Relaxed crystal structures

PdAs4 (P21/c), relaxed in r2SCAN:
{"group": "P2_1/c", "cell": {"a": 5.312, "b": 5.268, "c": 7.401, "beta": 100.66}, "sites": [["Pd", "2a", 0, 0, 0], ["As", "4e", 0.213, 0.1872, 0.7481], ["As", "4e", 0.3755, 0.6572, 0.0756]]}

BaFe4As4 (Pmm2), relaxed in r2SCAN:
{"group": "Pmm2", "cell": {"a": 3.849, "b": 12.238, "c": 3.903}, "sites": [["Ba", "1a", 0, 0, 0], ["Fe", "2g", 0, 0.2837, 0.45], ["Fe", "2h", 0.5, 0.2819, 0.0012], ["As", "2g", 0, 0.3994, 0.9424], ["As", "2h", 0.5, 0.1616, 0.5072]]}

BaFe4As4 (P4/mmm), no spin, relaxed in r2SCAN:
{"group": "P4/mmm", "cell": {"a": 3.85, "c": 11.421}, "sites": [["Ba", "1a", 0, 0, 0], ["Fe", "4i", 0, 0.5, 0.2835], ["As", "2g", 0, 0, 0.3896], ["As", "2h", 0.5, 0.5, 0.1759]]}

BaFe4As4 (P4/mmm), relaxed in PBEsol:
{"group": "P4/mmm", "cell": {"a": 3.796, "c": 11.508}, "sites": [["Ba", "1a", 0, 0, 0], ["Fe", "4i", 0, 0.5, 0.28], ["As", "2h", 0.5, 0.5, 0.1683], ["As", "2g", 0, 0, 0.3903]]}

ThFe2As2 (I4/mmm), relaxed in r2SCAN:
{"group": "I4/mmm", "cell": {"a": 3.793, "c": 12.68}, "sites": [["Th", "2a", 0, 0, 0], ["Fe", "4d", 0, 0.5, 0.25], ["As", "4e", 0, 0, 0.3773]]}

ThFe2As2 (I4/mmm), no spin, relaxed in r2SCAN:
{"group": "I4/mmm", "cell": {"a": 3.966, "c": 10.559}, "sites": [["Th", "2a", 0, 0, 0], ["Fe", "4d", 0, 0.5, 0.25], ["As", "4e", 0, 0, 0.359]]}

TiFe3As4 (Pm), relaxed in r2SCAN:
{"group": "Pm", "cell": {"a": 5.644, "b": 3.472, "c": 6.284, "beta": 90.26}, "sites": [["Ti", "1a", 0.003, 0, 0.205], ["Fe", "1b", 0.4888, 0.5, 0.7023], ["Fe", "1b", 0.9936, 0.5, 0.8069], ["Fe", "1a", 0.4979, 0, 0.2974], ["As", "1a", 0.2, 0, 0.5882], ["As", "1b", 0.3013, 0.5, 0.0709], ["As", "1b", 0.7804, 0.5, 0.4283], ["As", "1a", 0.7009, 0, 0.9131]]}

MgFe5As6 (P21/m), relaxed in r2SCAN:
{"group": "P2_1/m", "cell": {"a": 5.663, "b": 10.459, "c": 6.258, "beta": 89.83}, "sites": [["Mg", "2e", 0.0088, 0.25, 0.2124], ["Fe", "4f", 0.0037, 0.5804, 0.2102], ["Fe", "2e", 0.5053, 0.25, 0.2887], ["Fe", "4f", 0.504, 0.5863, 0.2891], ["As", "2e", 0.2224, 0.25, 0.5917], ["As", "4f", 0.2287, 0.5752, 0.5696], ["As", "2e", 0.7028, 0.25, 0.9128], ["As", "4f", 0.6983, 0.5748, 0.931]]}

HfFe3As4 (Pm), relaxed in r2SCAN:
{"group": "Pm", "cell": {"a": 5.803, "b": 3.541, "c": 6.403, "beta": 90.4}, "sites": [["Hf", "1a", 0.003, 0, 0.205], ["Fe", "1b", 0.4897, 0.5, 0.7032], ["Fe", "1b", 0.9985, 0.5, 0.7975], ["Fe", "1a", 0.4964, 0, 0.2878], ["As", "1a", 0.2133, 0, 0.5901], ["As", "1b", 0.309, 0.5, 0.0624], ["As", "1b", 0.7605, 0.5, 0.4237], ["As", "1a", 0.7052, 0, 0.8975]]}

Ca3Fe4Cu2As6 (C2/m), relaxed in r2SCAN:
{"group": "C2/m", "cell": {"a": 38.696, "b": 3.861, "c": 3.879, "beta": 94.76}, "sites": [["Ca", "2a", 0, 0, 0], ["Ca", "4i", 0.3194, 0, 0.8066], ["Fe", "4i", 0.0807, 0, 0.5804], ["Fe", "4i", 0.4184, 0, 0.9692], ["Cu", "4i", 0.2498, 0, 0.25], ["As", "4i", 0.1192, 0, 0.1222], ["As", "4i", 0.2108, 0, 0.718], ["As", "4i", 0.4578, 0, 0.5131]]}

CrFeAs2 (Pnnm), relaxed in r2SCAN:
{"group": "Pnnm", "cell": {"a": 5.525, "b": 6.292, "c": 3.696}, "sites": [["Cr", "2a", 0, 0, 0], ["Fe", "2d", 0, 0.5, 0.5], ["As", "4g", 0.2438, 0.3379, 0]]}

Ba2Fe3CdAs4 (P4/nmm), relaxed in r2SCAN:
{"group": "P4/nmm", "origin": 1, "cell": {"a": 4.144, "c": 26.482}, "sites": [["Cd", "2a", 0, 0, 0], ["Fe", "2b", 0, 0, 0.5], ["Fe", "4f", 0, 0, 0.2571], ["Ba", "2c", 0, 0.5, 0.8643], ["Ba", "2c", 0, 0.5, 0.3786], ["As", "2c", 0, 0.5, 0.0682], ["As", "2c", 0, 0.5, 0.2072], ["As", "2c", 0, 0.5, 0.6928], ["As", "2c", 0, 0.5, 0.5502]]}

Ba2Fe3CdAs4 (P4/nmm), relaxed in PBEsol:
{"group": "P4/nmm", "origin": 1, "cell": {"a": 4.024, "c": 24.869}, "sites": [["Cd", "2a", 0, 0, 0], ["Fe", "2b", 0, 0, 0.5], ["Fe", "4f", 0, 0, 0.2619], ["Ba", "2c", 0, 0.5, 0.8581], ["Ba", "2c", 0, 0.5, 0.3807], ["As", "2c", 0, 0.5, 0.0742], ["As", "2c", 0, 0.5, 0.2166], ["As", "2c", 0, 0.5, 0.6927], ["As", "2c", 0, 0.5, 0.5453]]}
